Orthorhombic Eu2CdBi2 from first principles

Eu2CdBi2 was modelled from Sr2CdSb2 (Cmc21; itself a constructed crystal) by replacing Sb by Bi, then replacing Sr by Eu.

Method
Structure relaxed by PBEsol in our DFT code. Also run on that structure: LDA+U (VASP; U = 6 eV on Eu f).

Computing times, on virtual CPUs of a shared AMD EPYC server
Method | k-points | One run
PBEsol (our DFT code) | 7×4×7 | 2.6 min on 2 CPUs
LDA+U (VASP) | 7×4×7 | not given
r2SCAN (our DFT code) | 7×4×7 | 1.7 min on 4 CPUs
TASK (VASP) | 7×4×7 | not given
HSE06 (our DFT code) | 7×4×7 | 3 min on 16 CPUs
HSE12s (our DFT code) | 7×4×7 | 2.4 min on 16 CPUs
One run is the wall time to compute the 10-atom cell from scratch, at fixed geometry with those k-points, plus any analysis of its bands, orbitals and charges, which differs between methods.

PBEsol: Without U the 4f levels lie too near the Fermi level. LDA+U: An open 4f shell can settle in one of several states. The density of states is a broadened average over interpolated bands, and can be 20% or more from the value at the Fermi level itself. Bulk Eu2CdBi2 was computed with parallel spins. At its relaxed geometry under PBEsol, the lower of two antiparallel starts ends within 15 meV per magnetic atom, so the true order is left open.

Structure
The crystal is orthorhombic (Cmc21). Its primitive cell in POSCAR format:
Eu2CdBi2
1.0
4.8575 0 0
0 0 7.2478
2.4287 -8.8338 0
Eu Cd Bi
4 2 4
Direct
0.0147 0.498 0.9706
0.9853 0.998 0.0294
0.1992 0.8102 0.6015
0.8008 0.3102 0.3985
0.4027 0.6753 0.1946
0.5973 0.1753 0.8054
0.1772 0.2887 0.6457
0.8228 0.7887 0.3543
0.4276 0.2653 0.1448
0.5724 0.7653 0.8552

Properties
Property | Method and value
Formation energy (eV/atom) | PBEsol gives −0.728
Spin moment per atom (μB) | PBEsol gives 2.79, LDA+U gives 2.80
Volume per atom (Å³) | PBEsol gives 31.10
Density of states at E_F (states/eV per atom) | PBEsol gives 1.17, LDA+U gives 0.06

It has no band gap in PBEsol, and the states at the Fermi level are mainly Eu f. The hybrid HSE12s in our DFT code disagrees on the volume per atom, giving 35.22 Å³. The hybrid HSE06 in our DFT code disagrees on the volume per atom, giving 34.71 Å³.

Stability
At 0 K, PBEsol finds no imaginary vibration at the zone centre.